Relaxed point defects in As2S11 (P1)

Each is one defect in a periodic cell, named by the atoms that it adds and removes. Nearby atoms may have rearranged, and its site needn't be the most stable one. Unless it was free, the lattice is the bulk crystal's, which may come from another functional.

P in place of one S atom (As16PS87, charge -1), loosely relaxed in r2SCAN+rVV10:
104
Lattice="11.6126 8.096 -0.1974 -11.6202 8.1018 0.1451 2.3218 1.978 14.0833" pbc="T T T"
S 1.435 5.542 0.173
S 1.451 1.585 0.305
S 1.454 9.542 0.285
S 1.452 13.65 0.349
As 5.637 4.97 0.411
As 8.895 8.846 0.507
As -6.006 4.846 0.598
As -2.774 4.844 0.637
As -2.714 12.909 0.595
As -2.721 8.838 0.663
As 5.635 8.775 0.653
As -5.973 8.914 0.71
S 4.041 3.507 1.196
S 10.52 7.394 1.188
S 4.017 11.503 1.183
S -1.094 3.427 1.316
S -1.125 7.344 1.298
S -1.053 11.455 1.264
S 4.137 7.292 1.369
S -7.566 7.454 1.498
S 7.644 11.388 3.17
S -3.961 11.432 3.306
S 2.046 2.274 3.53
S 6.946 6.604 3.463
S 2.057 10.324 3.506
S -4.665 6.57 3.585
S 6.252 4.693 3.795
S 6.242 12.768 3.774
S 1.204 15.255 3.825
S 1.252 7.103 3.861
S 0.599 9.035 4.142
S 0.594 0.995 4.198
S 8.849 10.868 4.747
S -2.75 10.885 4.869
S -1.099 12.109 4.891
S -1.113 3.998 4.959
S 3.216 2.855 5.113
S 3.193 10.94 5.102
S 9.67 7.189 5.249
S 4.839 9.714 5.222
S 7.623 7.332 5.254
S -6.765 9.717 5.307
S -1.948 7.191 5.377
S -3.993 7.348 5.358
S 1.892 14.503 5.602
S 3.942 14.626 5.6
S 1.908 6.39 5.668
S 3.955 6.548 5.733
S -1.41 13.546 6.324
S -1.431 5.467 6.356
S -7.099 8.269 6.722
S 4.487 8.298 6.665
S 6.533 12.319 7.32
S -5.079 12.331 7.509
S 0.934 9.549 7.649
S 0.861 1.443 7.758
S 9.082 10.426 8.307
S 7.031 10.591 8.306
S -2.48 10.42 8.431
S -4.529 10.589 8.443
S 1.431 11.311 8.58
S 1.38 3.181 8.714
S 3.424 3.333 8.748
S 6.193 13.79 8.706
S 6.244 5.705 8.761
S 7.921 6.89 8.785
S 3.453 11.431 8.862
S -3.76 6.908 8.967
S 0.54 8.076 9.033
S 2.166 14.937 9.13
S 0.531 16.184 9.117
S 2.168 6.845 9.157
S -1.166 5.015 9.92
S -1.106 13.079 9.861
S 9.795 11.19 10.069
S -1.772 11.163 10.202
S -6.833 8.75 10.266
P 4.757 8.778 10.505
S -2.535 14.397 10.511
S -2.609 6.319 10.561
S -7.54 10.645 10.667
S 3.394 15.458 10.688
S 3.856 10.695 10.754
S 3.27 7.343 10.87
S 6.97 7.448 12.505
S 0.412 7.337 12.701
S 7.028 11.332 12.708
S 0.493 11.384 12.742
S 0.533 15.473 12.695
S 0.502 3.302 12.794
S -4.708 7.449 12.76
S -4.621 11.439 12.827
As 5.368 8.907 13.239
As 5.391 4.842 13.338
As 2.081 8.787 13.328
As 5.397 12.792 13.314
As 2.114 4.824 13.4
As 2.158 12.819 13.358
As 2.148 16.924 13.424
As -6.263 8.89 13.641
S 9.596 9.535 13.605
S -2.073 9.579 13.743
S -2.027 13.615 13.698
S -2.078 5.472 13.753

P in place of one S atom (As16PS87, charge +1), loosely relaxed in r2SCAN+rVV10:
104
Lattice="11.6126 8.096 -0.1974 -11.6202 8.1018 0.1451 2.3218 1.978 14.0833" pbc="T T T"
S 1.407 1.621 0.282
S 1.33 5.61 0.258
S 1.415 9.745 0.309
As 5.626 4.953 0.389
S 1.387 13.742 0.368
As 8.887 8.957 0.537
As 5.632 9.052 0.507
As -2.749 13.046 0.62
As -2.771 4.923 0.73
As -6.011 5.009 0.702
As -6.032 8.976 0.786
As -2.775 8.955 0.766
S 3.968 3.584 1.129
S 10.466 7.456 1.185
S 3.876 7.637 1.158
S -1.051 3.503 1.293
S -1.103 11.604 1.29
S 3.989 11.667 1.286
S -1.171 7.46 1.42
S -7.63 7.529 1.551
S 7.706 11.371 3.145
S 7.027 6.576 3.327
S -3.91 11.379 3.267
S 2.115 2.246 3.547
S -4.598 6.562 3.613
S 2.052 10.32 3.581
S 6.298 4.671 3.666
S 6.3 12.75 3.744
S 1.233 7.089 3.822
S 1.26 15.224 3.834
S 0.662 0.966 4.211
S 0.629 9.01 4.252
S 8.888 10.817 4.728
S -2.762 10.853 4.882
S -1.084 12.04 4.914
S -1.062 3.927 4.964
S 3.303 2.815 5.118
S 9.732 7.147 5.132
S 7.69 7.315 5.119
S 4.919 9.572 5.056
S 3.303 10.835 5.124
S -6.681 9.673 5.306
S -1.891 7.124 5.415
S -3.933 7.288 5.408
S 1.971 6.249 5.535
S 4.019 6.364 5.47
S 1.961 14.465 5.603
S 4.009 14.589 5.58
S -1.397 13.534 6.283
S -1.368 5.387 6.369
S 4.638 8.064 6.425
S -7.022 8.221 6.715
S 6.461 12.252 7.269
S -5.107 12.279 7.564
S 0.854 1.399 7.784
S 0.858 9.534 7.767
S 7.014 10.503 8.186
S 9.066 10.382 8.251
S -2.412 10.485 8.431
S -4.459 10.585 8.519
S 1.325 3.155 8.731
S 3.365 3.373 8.714
S 7.869 6.904 8.743
S 0.324 7.811 8.729
S 6.076 13.654 8.715
S 6.229 5.666 8.801
S 2.045 6.699 8.941
S 3.741 10.444 8.877
S -3.917 6.821 9.013
S 0.605 16.134 9.148
S 1.741 10.684 9.23
S 2.303 14.977 9.17
S -1.068 13.187 9.828
S -1.288 4.973 9.956
P 4.551 8.742 9.961
S 9.711 11.123 10.044
S -1.665 11.254 10.181
S -6.772 8.89 10.303
S -2.53 14.49 10.451
S -2.759 6.238 10.603
S 2.906 7.526 10.61
S -7.54 10.771 10.645
S 3.486 15.57 10.736
S 4.511 9.97 11.715
S 6.926 7.519 12.435
S 7.074 11.745 12.666
S 0.445 15.581 12.695
S 0.45 3.385 12.798
S -4.698 7.547 12.833
S 0.353 7.494 12.775
S -4.622 11.448 12.849
S 0.442 11.474 12.829
As 5.352 4.805 13.279
As 2.085 4.865 13.353
As 5.344 8.695 13.426
As 1.942 8.989 13.431
As 2.097 12.976 13.382
As 5.361 13.088 13.398
As 2.098 17.007 13.403
S 9.529 9.72 13.584
As -6.297 8.972 13.668
S -2.084 13.682 13.719
S -2.09 5.592 13.842
S -2.092 9.662 13.851

P in place of one S atom (As16PS87, atomic moments summing to 0.6 μB), loosely relaxed in r2SCAN+rVV10:
104
Lattice="11.6126 8.096 -0.1974 -11.6202 8.1018 0.1451 2.3218 1.978 14.0833" pbc="T T T"
S 1.446 1.52 0.309
S 1.441 5.565 0.295
S 1.437 9.557 0.278
S 1.426 13.597 0.338
As 5.644 4.88 0.428
As 8.902 8.828 0.491
As 5.651 8.85 0.531
As -5.986 4.837 0.578
As -2.762 4.813 0.642
As -2.739 12.908 0.629
As -2.755 8.821 0.725
As -6.004 8.839 0.75
S 4.032 3.451 1.196
S 10.505 7.359 1.173
S 4.037 11.477 1.162
S -1.079 3.392 1.299
S 4.034 7.426 1.281
S -1.09 11.452 1.292
S -1.147 7.339 1.381
S -7.597 7.373 1.504
S 7.635 11.384 3.14
S -3.948 11.38 3.319
S 6.953 6.557 3.394
S 2.026 2.278 3.529
S 2.071 10.309 3.5
S -4.658 6.575 3.559
S 6.236 12.774 3.731
S 6.259 4.653 3.771
S 1.195 15.253 3.814
S 1.27 7.097 3.912
S 0.578 0.99 4.189
S 0.62 9.033 4.175
S 8.828 10.852 4.725
S -1.124 3.969 4.944
S -2.729 10.872 4.89
S -1.092 12.116 4.908
S 3.21 2.854 5.103
S 3.253 10.939 5.061
S 9.653 7.199 5.199
S 7.607 7.331 5.175
S 4.892 9.698 5.156
S -3.987 7.34 5.34
S -6.77 9.716 5.285
S -1.942 7.169 5.36
S 1.893 14.501 5.588
S 3.944 14.627 5.585
S 1.947 6.399 5.72
S 3.997 6.544 5.748
S -1.43 5.443 6.339
S -1.425 13.577 6.311
S 4.569 8.308 6.631
S -7.092 8.27 6.705
S 6.526 12.358 7.304
S -5.091 12.306 7.521
S 1.02 9.606 7.667
S 0.828 1.457 7.767
S 9.063 10.446 8.316
S 7.015 10.638 8.304
S -2.442 10.44 8.415
S -4.496 10.561 8.421
S 1.46 11.382 8.575
S 1.367 3.184 8.731
S 3.412 3.329 8.747
S 6.211 13.838 8.69
S 6.21 5.647 8.805
S 7.85 6.884 8.831
S -3.737 6.949 8.936
S 3.465 11.501 8.92
S 0.627 8.183 9.099
S 2.144 14.954 9.125
S 0.504 16.194 9.123
S 2.28 6.981 9.202
S -1.148 5.049 9.897
S -1.125 13.107 9.887
S 9.795 11.231 10.062
S -1.754 11.173 10.199
S -6.835 8.746 10.27
S -2.575 6.373 10.527
S -2.575 14.399 10.54
P 4.763 8.95 10.616
S -7.533 10.645 10.663
S 3.379 15.461 10.684
S 3.732 10.801 10.839
S 3.365 7.391 10.928
S 6.961 7.423 12.541
S 6.992 11.359 12.635
S -4.705 7.415 12.743
S 0.456 7.361 12.731
S 0.491 15.434 12.712
S 0.516 3.279 12.778
S 0.448 11.357 12.798
S -4.627 11.377 12.856
As 5.381 4.768 13.344
As 5.366 12.832 13.309
As 2.133 4.774 13.391
As 2.078 8.821 13.435
As 5.38 8.844 13.358
As 2.106 12.818 13.384
As 2.131 16.876 13.407
As -6.277 8.833 13.632
S 9.582 9.543 13.565
S -2.056 5.468 13.707
S -2.061 13.575 13.726
S -2.077 9.546 13.78
